Relaxed structures from a DFT study of an adlayer of CN on Cu(111)

They can include metastable forms and reference structures, such as a clean host or a free molecule. Learned potentials proposed many of the starting structures, and made any amorphous part.

A slab (C6Cu64N6), relaxed in rev-vdW-DF2 with the first 32 atoms held:
76
Lattice="10.2041 0 0 -5.102 8.837 0 0 0 22.5" pbc="T T F"
Cu 1.276 0.736 6
Cu 3.826 0.736 6
Cu 6.378 0.736 6
Cu 8.929 0.736 6
Cu 0 2.946 6
Cu 2.551 2.946 6
Cu 5.102 2.946 6
Cu 7.653 2.946 6
Cu -1.276 5.155 6
Cu 1.275 5.155 6
Cu 3.826 5.155 6
Cu 6.378 5.155 6
Cu -2.551 7.364 6
Cu 0 7.364 6
Cu 2.551 7.364 6
Cu 5.102 7.364 6
Cu 0 0 8.083
Cu 2.551 0 8.083
Cu 5.102 0 8.083
Cu 7.653 0 8.083
Cu -1.276 2.209 8.083
Cu 1.275 2.209 8.083
Cu 3.826 2.209 8.083
Cu 6.378 2.209 8.083
Cu -2.551 4.418 8.083
Cu 0 4.418 8.083
Cu 2.551 4.418 8.083
Cu 5.102 4.418 8.083
Cu -3.827 6.628 8.083
Cu -1.276 6.628 8.083
Cu 1.276 6.628 8.083
Cu 3.826 6.628 8.083
Cu -1.291 3.717 10.134
Cu 1.257 3.688 10.143
Cu 3.804 3.696 10.145
Cu 6.373 3.687 10.126
Cu -3.823 8.108 10.134
Cu -1.286 8.105 10.139
Cu 1.244 8.103 10.137
Cu -0.034 1.48 10.155
Cu 2.538 1.485 10.228
Cu 5.081 1.481 10.227
Cu 7.652 1.467 10.151
Cu -2.551 5.888 10.192
Cu -0.019 5.875 10.181
Cu 2.561 5.912 10.2
Cu 5.076 5.938 10.153
Cu 3.811 8.147 10.16
Cu -0.041 2.97 12.134
Cu 7.616 2.968 12.125
Cu 1.199 0.769 12.211
Cu 6.377 0.753 12.22
Cu 5.094 2.945 12.249
Cu 1.282 5.186 12.185
Cu 6.362 5.199 12.163
Cu 0.005 7.312 12.159
Cu -2.606 7.371 12.171
Cu 2.551 7.418 12.211
Cu 5.064 7.438 12.223
Cu 3.808 0.739 12.323
Cu 2.533 2.938 12.261
Cu 3.841 5.202 12.28
Cu 8.867 0.88 12.992
C 5.233 4.503 13.653
C -1.399 2.771 13.758
C 1.993 3.93 13.805
N -1.352 8.133 13.755
C -4.753 8.681 13.788
C 2.148 8.667 13.8
C -1.003 7.087 14.224
N -1.252 3.664 14.527
N 1.403 4.609 14.579
Cu -0.378 5.405 14.65
N 5.305 4.368 14.826
N 1.885 8.351 14.909
N -4.526 8.573 14.943

A slab (C6Cu64N6), relaxed in rev-vdW-DF2 with the first 32 atoms held:
76
Lattice="10.2041 0 0 -5.102 8.837 0 0 0 22.5" pbc="T T F"
Cu 1.276 0.736 6
Cu 3.826 0.736 6
Cu 6.378 0.736 6
Cu 8.929 0.736 6
Cu 0 2.946 6
Cu 2.551 2.946 6
Cu 5.102 2.946 6
Cu 7.653 2.946 6
Cu -1.276 5.155 6
Cu 1.275 5.155 6
Cu 3.826 5.155 6
Cu 6.378 5.155 6
Cu -2.551 7.364 6
Cu 0 7.364 6
Cu 2.551 7.364 6
Cu 5.102 7.364 6
Cu 0 0 8.083
Cu 2.551 0 8.083
Cu 5.102 0 8.083
Cu 7.653 0 8.083
Cu -1.276 2.209 8.083
Cu 1.275 2.209 8.083
Cu 3.826 2.209 8.083
Cu 6.378 2.209 8.083
Cu -2.551 4.418 8.083
Cu 0 4.418 8.083
Cu 2.551 4.418 8.083
Cu 5.102 4.418 8.083
Cu -3.827 6.628 8.083
Cu -1.276 6.628 8.083
Cu 1.276 6.628 8.083
Cu 3.826 6.628 8.083
Cu 1.25 3.697 10.139
Cu 3.823 3.681 10.13
Cu 6.366 3.699 10.118
Cu -3.845 8.126 10.111
Cu -1.3 8.114 10.147
Cu 3.818 8.111 10.145
Cu -0.027 1.495 10.193
Cu 2.534 1.499 10.189
Cu 5.099 1.474 10.179
Cu 7.618 1.484 10.189
Cu -1.303 3.694 10.154
Cu -2.566 5.908 10.174
Cu 0.001 5.905 10.204
Cu 2.51 5.913 10.176
Cu 5.071 5.905 10.172
Cu 1.261 8.112 10.156
Cu 1.251 0.762 12.247
Cu 3.765 0.825 12.212
Cu 8.917 0.794 12.211
Cu -0.028 2.924 12.237
Cu 2.535 2.965 12.237
Cu 5.094 2.962 12.21
Cu 7.612 2.968 12.232
Cu -1.349 5.227 12.209
Cu 3.822 5.178 12.203
Cu 6.334 5.169 12.229
Cu -0.035 7.348 12.236
Cu 2.548 7.33 12.235
Cu -2.595 7.392 12.207
Cu 5.085 7.37 12.22
Cu 6.351 0.723 12.297
Cu 1.257 5.153 12.324
C -3.838 8.104 13.643
C 6.309 3.698 13.653
C -0.388 4.074 13.723
C 2.704 4.429 13.667
C 2.833 8.504 13.723
C -0.286 8.55 13.71
N 4.464 0.661 14.336
N 8.216 0.612 14.386
N -0.745 5.014 14.356
N 6.327 3.73 14.834
N 2.753 4.407 14.848
N -3.887 8.07 14.825

A slab (C6Cu64N6), relaxed in rev-vdW-DF2 with the first 32 atoms held:
76
Lattice="10.2041 0 0 -5.102 8.837 0 0 0 22.5" pbc="T T F"
Cu 1.276 0.736 6
Cu 3.826 0.736 6
Cu 6.378 0.736 6
Cu 8.929 0.736 6
Cu 0 2.946 6
Cu 2.551 2.946 6
Cu 5.102 2.946 6
Cu 7.653 2.946 6
Cu -1.276 5.155 6
Cu 1.275 5.155 6
Cu 3.826 5.155 6
Cu 6.378 5.155 6
Cu -2.551 7.364 6
Cu 0 7.364 6
Cu 2.551 7.364 6
Cu 5.102 7.364 6
Cu 0 0 8.083
Cu 2.551 0 8.083
Cu 5.102 0 8.083
Cu 7.653 0 8.083
Cu -1.276 2.209 8.083
Cu 1.275 2.209 8.083
Cu 3.826 2.209 8.083
Cu 6.378 2.209 8.083
Cu -2.551 4.418 8.083
Cu 0 4.418 8.083
Cu 2.551 4.418 8.083
Cu 5.102 4.418 8.083
Cu -3.827 6.628 8.083
Cu -1.276 6.628 8.083
Cu 1.276 6.628 8.083
Cu 3.826 6.628 8.083
Cu 1.263 3.689 10.147
Cu 3.794 3.695 10.143
Cu 6.363 3.687 10.116
Cu 5.074 5.931 10.147
Cu -3.837 8.116 10.114
Cu -1.29 8.115 10.124
Cu 1.253 8.117 10.115
Cu 3.811 8.148 10.137
Cu -0.041 1.494 10.184
Cu 2.534 1.467 10.218
Cu 5.084 1.483 10.228
Cu 7.657 1.481 10.164
Cu -1.278 3.722 10.155
Cu -2.55 5.874 10.21
Cu -0.022 5.872 10.212
Cu 2.545 5.919 10.193
Cu 7.598 2.999 12.118
Cu -2.661 7.39 12.136
Cu 0.052 7.385 12.125
Cu 1.179 0.759 12.223
Cu 6.41 0.782 12.226
Cu 2.549 2.891 12.221
Cu -0.005 3.004 12.174
Cu 5.08 2.95 12.237
Cu 1.291 5.219 12.241
Cu 6.329 5.201 12.191
Cu 2.562 7.433 12.189
Cu 5.041 7.418 12.185
Cu 3.821 0.748 12.328
Cu 3.811 5.193 12.262
Cu -1.335 5.249 12.711
Cu 8.901 0.731 13.105
C 5.142 4.449 13.644
C -1.297 8.186 13.668
C -1.427 3.658 13.815
C 1.719 4.157 13.762
C -4.692 8.566 13.785
C 2.099 8.581 13.794
N -1.282 7.005 13.895
N -1.368 2.491 14.062
N 2.057 3.198 14.375
N 5.278 4.419 14.818
N -4.418 8.341 14.913
N 1.789 8.325 14.906

A slab (C7Cu64N7), relaxed in rev-vdW-DF2 with the first 32 atoms held:
78
Lattice="10.2041 0 0 -5.102 8.837 0 0 0 22.5" pbc="T T F"
Cu 1.276 0.736 6
Cu 3.826 0.736 6
Cu 6.378 0.736 6
Cu 8.929 0.736 6
Cu 0 2.946 6
Cu 2.551 2.946 6
Cu 5.102 2.946 6
Cu 7.653 2.946 6
Cu -1.276 5.155 6
Cu 1.275 5.155 6
Cu 3.826 5.155 6
Cu 6.378 5.155 6
Cu -2.551 7.364 6
Cu 0 7.364 6
Cu 2.551 7.364 6
Cu 5.102 7.364 6
Cu 0 0 8.083
Cu 2.551 0 8.083
Cu 5.102 0 8.083
Cu 7.653 0 8.083
Cu -1.276 2.209 8.083
Cu 1.275 2.209 8.083
Cu 3.826 2.209 8.083
Cu 6.378 2.209 8.083
Cu -2.551 4.418 8.083
Cu 0 4.418 8.083
Cu 2.551 4.418 8.083
Cu 5.102 4.418 8.083
Cu -3.827 6.628 8.083
Cu -1.276 6.628 8.083
Cu 1.276 6.628 8.083
Cu 3.826 6.628 8.083
Cu 5.079 1.509 10.134
Cu 6.388 3.687 10.141
Cu -0.017 5.928 10.144
Cu 2.521 5.885 10.134
Cu 5.093 5.927 10.149
Cu -0.002 1.49 10.19
Cu 2.534 1.453 10.157
Cu 7.613 1.492 10.167
Cu -1.284 3.678 10.204
Cu 1.216 3.695 10.17
Cu 3.81 3.709 10.157
Cu -2.568 5.899 10.157
Cu -3.867 8.136 10.196
Cu -1.289 8.103 10.163
Cu 1.26 8.094 10.165
Cu 3.819 8.13 10.155
Cu 2.554 2.988 12.146
Cu 6.351 0.745 12.194
Cu 8.861 0.717 12.179
Cu 3.815 0.771 12.202
Cu 5.079 2.981 12.211
Cu -1.287 5.203 12.192
Cu 1.247 5.179 12.208
Cu 3.793 5.17 12.215
Cu 6.361 5.192 12.189
Cu -2.561 7.366 12.179
Cu 2.525 7.38 12.181
Cu 7.609 3.017 12.34
Cu 1.269 0.751 12.395
Cu -0.013 7.383 12.393
Cu 5.064 7.389 12.362
Cu -0.035 2.961 12.462
C 5.099 0.188 13.673
C 8.767 2.119 13.713
C 1.576 2.305 13.719
C 6.136 3.825 13.674
C -0.043 5.753 13.687
C 3.632 6.58 13.66
C -3.756 8.044 13.72
N 8.672 1.273 14.539
N -3.182 7.589 14.651
N 5.07 0.423 14.832
N 1.823 2.582 14.841
N 6.136 4.057 14.833
N -0.124 5.499 14.838
N 3.432 6.491 14.822

A slab (C7Cu64N7), relaxed in rev-vdW-DF2 with the first 32 atoms held:
78
Lattice="10.2041 0 0 -5.102 8.837 0 0 0 22.5" pbc="T T F"
Cu 1.276 0.736 6
Cu 3.826 0.736 6
Cu 6.378 0.736 6
Cu 8.929 0.736 6
Cu 0 2.946 6
Cu 2.551 2.946 6
Cu 5.102 2.946 6
Cu 7.653 2.946 6
Cu -1.276 5.155 6
Cu 1.275 5.155 6
Cu 3.826 5.155 6
Cu 6.378 5.155 6
Cu -2.551 7.364 6
Cu 0 7.364 6
Cu 2.551 7.364 6
Cu 5.102 7.364 6
Cu 0 0 8.083
Cu 2.551 0 8.083
Cu 5.102 0 8.083
Cu 7.653 0 8.083
Cu -1.276 2.209 8.083
Cu 1.275 2.209 8.083
Cu 3.826 2.209 8.083
Cu 6.378 2.209 8.083
Cu -2.551 4.418 8.083
Cu 0 4.418 8.083
Cu 2.551 4.418 8.083
Cu 5.102 4.418 8.083
Cu -3.827 6.628 8.083
Cu -1.276 6.628 8.083
Cu 1.276 6.628 8.083
Cu 3.826 6.628 8.083
Cu 3.838 3.693 10.126
Cu 0.002 1.456 10.152
Cu 2.552 1.493 10.178
Cu 5.069 1.473 10.161
Cu 7.665 1.51 10.178
Cu -1.318 3.7 10.188
Cu 1.233 3.694 10.154
Cu 6.386 3.685 10.158
Cu -2.543 5.913 10.175
Cu -0.026 5.863 10.186
Cu 2.509 5.904 10.151
Cu 5.078 5.908 10.166
Cu -3.86 8.097 10.153
Cu -1.281 8.125 10.166
Cu 1.259 8.111 10.153
Cu 3.802 8.137 10.17
Cu 6.412 0.737 12.135
Cu 5.079 2.991 12.15
Cu 1.288 0.771 12.235
Cu -0.033 2.931 12.162
Cu 2.518 2.971 12.172
Cu 3.802 5.182 12.207
Cu 6.316 5.196 12.15
Cu -2.565 7.384 12.209
Cu -0.024 7.357 12.182
Cu 2.483 7.377 12.193
Cu 5.09 7.397 12.236
Cu 8.937 0.774 12.307
Cu 3.834 0.758 12.415
Cu -1.315 5.099 12.368
Cu 1.246 5.141 12.354
Cu 7.825 2.858 13.409
C 2.733 4.288 13.664
C 0.022 6.049 13.709
C 3.917 7.7 13.72
C -2.71 8.746 13.688
C -0.55 1.996 13.837
N 5.074 1.559 13.892
C 6.205 1.951 13.878
C 7.44 4.697 13.896
N 6.662 5.525 14.256
N 2.964 7.867 14.406
N 2.904 4.181 14.828
N -0.049 6.287 14.864
N -2.762 8.664 14.865
N -0.164 1.964 14.955

A slab (C7Cu64N7), relaxed in rev-vdW-DF2 with the first 32 atoms held:
78
Lattice="10.2041 0 0 -5.102 8.837 0 0 0 22.5" pbc="T T F"
Cu 1.276 0.736 6
Cu 3.826 0.736 6
Cu 6.378 0.736 6
Cu 8.929 0.736 6
Cu 0 2.946 6
Cu 2.551 2.946 6
Cu 5.102 2.946 6
Cu 7.653 2.946 6
Cu -1.276 5.155 6
Cu 1.275 5.155 6
Cu 3.826 5.155 6
Cu 6.378 5.155 6
Cu -2.551 7.364 6
Cu 0 7.364 6
Cu 2.551 7.364 6
Cu 5.102 7.364 6
Cu 0 0 8.083
Cu 2.551 0 8.083
Cu 5.102 0 8.083
Cu 7.653 0 8.083
Cu -1.276 2.209 8.083
Cu 1.275 2.209 8.083
Cu 3.826 2.209 8.083
Cu 6.378 2.209 8.083
Cu -2.551 4.418 8.083
Cu 0 4.418 8.083
Cu 2.551 4.418 8.083
Cu 5.102 4.418 8.083
Cu -3.827 6.628 8.083
Cu -1.276 6.628 8.083
Cu 1.276 6.628 8.083
Cu 3.826 6.628 8.083
Cu 5.057 1.473 10.139
Cu 3.823 3.69 10.128
Cu 3.816 8.143 10.142
Cu -0.018 1.472 10.158
Cu 2.548 1.493 10.17
Cu 7.643 1.482 10.154
Cu -1.307 3.735 10.163
Cu 1.235 3.695 10.16
Cu 6.369 3.681 10.154
Cu -2.532 5.933 10.182
Cu -0.02 5.887 10.203
Cu 2.51 5.906 10.157
Cu 5.065 5.907 10.15
Cu -3.833 8.096 10.171
Cu -1.299 8.112 10.198
Cu 1.256 8.116 10.153
Cu 6.332 5.162 12.144
Cu 1.219 0.793 12.182
Cu 6.348 0.772 12.179
Cu -0.035 2.964 12.187
Cu 2.517 2.956 12.185
Cu 5.081 2.97 12.206
Cu 7.624 2.98 12.227
Cu 3.812 5.167 12.214
Cu 0.034 7.414 12.192
Cu 2.538 7.41 12.187
Cu 5.06 7.384 12.2
Cu 1.267 5.149 12.348
Cu 3.834 0.752 12.351
Cu 8.883 0.762 12.388
Cu -2.584 7.38 12.399
Cu -1.287 5.198 12.464
C 2.45 0.084 13.701
C 5.258 1.577 13.668
C -1.278 2.404 13.677
C 2.736 4.321 13.666
C -2.909 5.832 13.73
C 0.111 6.037 13.734
C 3.773 7.962 13.677
N 1.807 0.628 14.536
N 0.193 6.825 14.616
N 5.437 1.643 14.834
N -1.193 2.63 14.835
N 2.761 4.107 14.828
N 3.843 7.728 14.834
N -3.159 5.557 14.852

A slab (C7Cu64N7), relaxed in rev-vdW-DF2 with the first 32 atoms held:
78
Lattice="10.2041 0 0 -5.102 8.837 0 0 0 22.5" pbc="T T F"
Cu 1.276 0.736 6
Cu 3.826 0.736 6
Cu 6.378 0.736 6
Cu 8.929 0.736 6
Cu 0 2.946 6
Cu 2.551 2.946 6
Cu 5.102 2.946 6
Cu 7.653 2.946 6
Cu -1.276 5.155 6
Cu 1.275 5.155 6
Cu 3.826 5.155 6
Cu 6.378 5.155 6
Cu -2.551 7.364 6
Cu 0 7.364 6
Cu 2.551 7.364 6
Cu 5.102 7.364 6
Cu 0 0 8.083
Cu 2.551 0 8.083
Cu 5.102 0 8.083
Cu 7.653 0 8.083
Cu -1.276 2.209 8.083
Cu 1.275 2.209 8.083
Cu 3.826 2.209 8.083
Cu 6.378 2.209 8.083
Cu -2.551 4.418 8.083
Cu 0 4.418 8.083
Cu 2.551 4.418 8.083
Cu 5.102 4.418 8.083
Cu -3.827 6.628 8.083
Cu -1.276 6.628 8.083
Cu 1.276 6.628 8.083
Cu 3.826 6.628 8.083
Cu -2.569 5.913 10.144
Cu -0.024 5.889 10.123
Cu 2.545 5.933 10.144
Cu 5.08 5.902 10.146
Cu -0.017 1.458 10.172
Cu 2.526 1.502 10.152
Cu 5.053 1.484 10.164
Cu 7.661 1.5 10.191
Cu 6.369 3.649 10.19
Cu -1.309 3.677 10.151
Cu 1.275 3.708 10.157
Cu 3.845 3.676 10.157
Cu -3.835 8.093 10.176
Cu -1.299 8.09 10.179
Cu 1.272 8.142 10.163
Cu 3.784 8.148 10.19
Cu 0.046 2.99 12.134
Cu 6.297 5.141 12.12
Cu -1.268 5.155 12.132
Cu 1.255 0.74 12.211
Cu 3.783 0.703 12.229
Cu 6.335 0.806 12.17
Cu 2.553 2.966 12.239
Cu 1.261 5.183 12.201
Cu 3.805 5.184 12.174
Cu -0.007 7.396 12.176
Cu 5.042 7.387 12.181
Cu 8.854 0.815 12.39
Cu 5.069 2.934 12.378
Cu 2.505 7.403 12.381
Cu -2.583 7.31 12.48
Cu 7.427 2.78 13.641
C 2.516 0.148 13.698
C 3.553 3.841 13.691
C -2.625 5.748 13.686
C 1.059 6.579 13.671
C 3.905 8.023 13.727
C 5.784 1.673 13.898
C -0.933 2.316 13.909
N 0.196 2.553 14.212
N 7.378 4.679 14.177
N 3.756 4.272 14.773
N 0.8 6.385 14.808
N 2.407 0.288 14.867
N 5.494 1.184 14.936
N 4.205 7.922 14.866

A slab (C8Cu64N8), relaxed in rev-vdW-DF2 with the first 32 atoms held:
80
Lattice="10.2041 0 0 -5.102 8.837 0 0 0 22.5" pbc="T T F"
Cu 1.276 0.736 6
Cu 3.826 0.736 6
Cu 6.378 0.736 6
Cu 8.929 0.736 6
Cu 0 2.946 6
Cu 2.551 2.946 6
Cu 5.102 2.946 6
Cu 7.653 2.946 6
Cu -1.276 5.155 6
Cu 1.275 5.155 6
Cu 3.826 5.155 6
Cu 6.378 5.155 6
Cu -2.551 7.364 6
Cu 0 7.364 6
Cu 2.551 7.364 6
Cu 5.102 7.364 6
Cu 0 0 8.083
Cu 2.551 0 8.083
Cu 5.102 0 8.083
Cu 7.653 0 8.083
Cu -1.276 2.209 8.083
Cu 1.275 2.209 8.083
Cu 3.826 2.209 8.083
Cu 6.378 2.209 8.083
Cu -2.551 4.418 8.083
Cu 0 4.418 8.083
Cu 2.551 4.418 8.083
Cu 5.102 4.418 8.083
Cu -3.827 6.628 8.083
Cu -1.276 6.628 8.083
Cu 1.276 6.628 8.083
Cu 3.826 6.628 8.083
Cu -0.03 1.488 10.146
Cu 2.541 1.491 10.142
Cu 5.072 1.488 10.146
Cu 7.643 1.491 10.142
Cu -2.561 5.91 10.142
Cu -0.03 5.906 10.146
Cu 2.541 5.91 10.142
Cu 5.072 5.906 10.146
Cu -1.295 3.668 10.175
Cu 1.254 3.696 10.184
Cu 3.807 3.668 10.175
Cu 6.356 3.696 10.184
Cu -3.848 8.114 10.184
Cu -1.295 8.087 10.175
Cu 1.254 8.114 10.184
Cu 3.807 8.087 10.175
Cu 3.796 0.749 12.166
Cu 8.898 0.749 12.166
Cu 1.244 0.767 12.171
Cu 6.346 0.767 12.171
Cu -1.306 5.168 12.166
Cu 1.244 5.186 12.171
Cu 3.796 5.168 12.166
Cu 6.346 5.186 12.171
Cu -0.038 2.97 12.34
Cu 2.524 2.968 12.349
Cu 5.064 2.97 12.34
Cu 7.626 2.968 12.349
Cu -2.578 7.386 12.349
Cu -0.039 7.388 12.34
Cu 2.524 7.386 12.349
Cu 5.064 7.388 12.34
C 1.246 2.074 13.691
C 6.348 2.074 13.691
C -1.315 3.864 13.699
C 3.787 3.864 13.699
C 1.246 6.492 13.691
C 6.348 6.492 13.691
C -1.315 8.282 13.699
C 3.787 8.282 13.699
N 1.23 1.783 14.836
N 6.332 1.783 14.836
N -1.298 4.196 14.831
N 3.804 4.196 14.831
N 1.23 6.202 14.836
N 6.332 6.202 14.836
N -1.298 8.615 14.831
N 3.804 8.615 14.831

A slab (C8Cu64N8), relaxed in rev-vdW-DF2 with the first 32 atoms held:
80
Lattice="10.2041 0 0 -5.102 8.837 0 0 0 22.5" pbc="T T F"
Cu 1.276 0.736 6
Cu 3.826 0.736 6
Cu 6.378 0.736 6
Cu 8.929 0.736 6
Cu 0 2.946 6
Cu 2.551 2.946 6
Cu 5.102 2.946 6
Cu 7.653 2.946 6
Cu -1.276 5.155 6
Cu 1.275 5.155 6
Cu 3.826 5.155 6
Cu 6.378 5.155 6
Cu -2.551 7.364 6
Cu 0 7.364 6
Cu 2.551 7.364 6
Cu 5.102 7.364 6
Cu 0 0 8.083
Cu 2.551 0 8.083
Cu 5.102 0 8.083
Cu 7.653 0 8.083
Cu -1.276 2.209 8.083
Cu 1.275 2.209 8.083
Cu 3.826 2.209 8.083
Cu 6.378 2.209 8.083
Cu -2.551 4.418 8.083
Cu 0 4.418 8.083
Cu 2.551 4.418 8.083
Cu 5.102 4.418 8.083
Cu -3.827 6.628 8.083
Cu -1.276 6.628 8.083
Cu 1.276 6.628 8.083
Cu 3.826 6.628 8.083
Cu -0.01 1.491 10.142
Cu 2.521 1.488 10.146
Cu 5.092 1.491 10.142
Cu 7.624 1.488 10.146
Cu -2.581 5.906 10.146
Cu -0.01 5.91 10.142
Cu 2.521 5.906 10.146
Cu 5.092 5.91 10.142
Cu -1.297 3.696 10.184
Cu 1.256 3.668 10.175
Cu 3.805 3.696 10.184
Cu 6.358 3.668 10.175
Cu -3.846 8.087 10.175
Cu -1.297 8.114 10.184
Cu 1.256 8.087 10.175
Cu 3.805 8.114 10.184
Cu 1.245 0.749 12.166
Cu 6.347 0.75 12.166
Cu 3.795 0.768 12.172
Cu 8.897 0.768 12.172
Cu -1.307 5.186 12.171
Cu 1.245 5.168 12.167
Cu 3.795 5.186 12.171
Cu 6.347 5.168 12.167
Cu -0.028 2.968 12.348
Cu 2.513 2.97 12.34
Cu 5.075 2.968 12.348
Cu 7.615 2.97 12.34
Cu -2.589 7.388 12.34
Cu -0.028 7.387 12.348
Cu 2.513 7.388 12.34
Cu 5.074 7.387 12.348
C 3.797 2.074 13.692
C 8.899 2.074 13.692
C 1.235 3.863 13.699
C 6.337 3.863 13.699
C -1.306 6.493 13.692
C 3.796 6.493 13.692
C -3.867 8.281 13.699
C 1.235 8.281 13.699
N 3.781 1.786 14.837
N 8.884 1.786 14.837
N 1.252 4.2 14.83
N 6.354 4.2 14.83
N -1.32 6.204 14.836
N 3.781 6.204 14.836
N -3.85 8.618 14.83
N 1.253 8.619 14.83

A slab (C8Cu64N8), relaxed in rev-vdW-DF2 with the first 32 atoms held:
80
Lattice="10.2041 0 0 -5.102 8.837 0 0 0 22.5" pbc="T T F"
Cu 1.276 0.736 6
Cu 3.826 0.736 6
Cu 6.378 0.736 6
Cu 8.929 0.736 6
Cu 0 2.946 6
Cu 2.551 2.946 6
Cu 5.102 2.946 6
Cu 7.653 2.946 6
Cu -1.276 5.155 6
Cu 1.275 5.155 6
Cu 3.826 5.155 6
Cu 6.378 5.155 6
Cu -2.551 7.364 6
Cu 0 7.364 6
Cu 2.551 7.364 6
Cu 5.102 7.364 6
Cu 0 0 8.083
Cu 2.551 0 8.083
Cu 5.102 0 8.083
Cu 7.653 0 8.083
Cu -1.276 2.209 8.083
Cu 1.275 2.209 8.083
Cu 3.826 2.209 8.083
Cu 6.378 2.209 8.083
Cu -2.551 4.418 8.083
Cu 0 4.418 8.083
Cu 2.551 4.418 8.083
Cu 5.102 4.418 8.083
Cu -3.827 6.628 8.083
Cu -1.276 6.628 8.083
Cu 1.276 6.628 8.083
Cu 3.826 6.628 8.083
Cu -0.024 1.477 10.146
Cu 5.086 1.492 10.147
Cu 1.26 3.701 10.146
Cu 6.354 3.687 10.146
Cu -2.567 5.91 10.146
Cu 2.527 5.896 10.146
Cu -1.3 8.105 10.147
Cu 3.811 8.119 10.146
Cu 2.528 1.486 10.177
Cu 7.605 1.5 10.169
Cu -1.299 3.695 10.176
Cu 3.779 3.709 10.17
Cu -0.048 5.919 10.169
Cu 5.079 5.904 10.177
Cu -3.874 8.128 10.17
Cu 1.252 8.114 10.177
Cu 3.798 0.753 12.173
Cu 8.895 0.756 12.163
Cu -0.027 2.961 12.171
Cu 5.069 2.965 12.164
Cu 1.241 5.174 12.163
Cu 6.35 5.171 12.173
Cu -2.585 7.384 12.164
Cu 2.524 7.38 12.17
Cu 1.244 0.749 12.336
Cu 6.351 0.756 12.337
Cu 2.525 2.966 12.336
Cu 7.622 2.957 12.335
Cu -1.301 5.176 12.335
Cu 3.795 5.168 12.337
Cu -0.031 7.377 12.337
Cu 5.075 7.385 12.336
C 4.953 0.085 13.687
C 7.745 1.419 13.691
C 1.126 2.295 13.686
C 3.918 3.634 13.691
C 7.509 4.502 13.686
C 0.093 5.838 13.691
C 3.675 6.715 13.687
C -3.739 8.045 13.691
N 4.657 0.256 14.818
N 8.072 1.231 14.81
N 0.836 2.463 14.818
N 4.247 3.437 14.808
N 7.212 4.673 14.816
N 0.419 5.649 14.81
N 3.387 6.881 14.82
N -3.405 7.859 14.808

A slab (C9Cu64N9), relaxed in rev-vdW-DF2 with the first 32 atoms held:
82
Lattice="10.2041 0 0 -5.102 8.837 0 0 0 22.5" pbc="T T F"
Cu 1.276 0.736 6
Cu 3.826 0.736 6
Cu 6.378 0.736 6
Cu 8.929 0.736 6
Cu 0 2.946 6
Cu 2.551 2.946 6
Cu 5.102 2.946 6
Cu 7.653 2.946 6
Cu -1.276 5.155 6
Cu 1.275 5.155 6
Cu 3.826 5.155 6
Cu 6.378 5.155 6
Cu -2.551 7.364 6
Cu 0 7.364 6
Cu 2.551 7.364 6
Cu 5.102 7.364 6
Cu 0 0 8.083
Cu 2.551 0 8.083
Cu 5.102 0 8.083
Cu 7.653 0 8.083
Cu -1.276 2.209 8.083
Cu 1.275 2.209 8.083
Cu 3.826 2.209 8.083
Cu 6.378 2.209 8.083
Cu -2.551 4.418 8.083
Cu 0 4.418 8.083
Cu 2.551 4.418 8.083
Cu 5.102 4.418 8.083
Cu -3.827 6.628 8.083
Cu -1.276 6.628 8.083
Cu 1.276 6.628 8.083
Cu 3.826 6.628 8.083
Cu 5.076 1.471 10.068
Cu 7.68 1.462 10.1
Cu -1.242 3.699 10.144
Cu 3.774 3.723 10.136
Cu 6.383 3.723 10.082
Cu -1.295 8.082 10.134
Cu 1.275 8.058 10.119
Cu 2.488 1.511 10.165
Cu -2.517 5.918 10.185
Cu 0.017 5.853 10.202
Cu 5.06 5.927 10.192
Cu -3.832 8.106 10.196
Cu 3.834 8.088 10.198
Cu -0.015 1.478 10.252
Cu 1.262 3.7 10.269
Cu 2.519 5.888 10.269
Cu 6.289 0.766 12.033
Cu 5.136 2.947 12.027
Cu 3.83 0.756 12.088
Cu 7.617 2.947 12.062
Cu 6.381 5.154 12.148
Cu -0.025 7.358 12.152
Cu 8.842 0.741 12.333
Cu 2.521 7.388 12.327
Cu 1.296 0.784 12.391
Cu -0.044 2.962 12.389
Cu 2.595 2.984 12.358
Cu -1.292 5.138 12.372
Cu 3.851 5.154 12.366
Cu -2.522 7.38 12.439
Cu 5.114 7.384 12.438
Cu 1.287 5.208 12.771
C 7.239 0.13 13.614
C 4.212 3.493 13.639
C 2.885 0.204 13.695
C -1.674 3.53 13.677
C 6.406 6.347 13.712
C -0.068 0.213 13.773
C 1.289 3.392 13.849
C -0.304 6.244 13.768
C 2.89 6.148 13.863
N 6.683 0.456 14.605
N 4.692 3.256 14.692
N 3.147 0.363 14.834
N 8.215 3.339 14.798
N 10.033 0.27 14.945
N 6.438 6.09 14.864
N -0.316 6.456 14.928
N 1.301 3.218 15.015
N 3.108 6.215 15.019
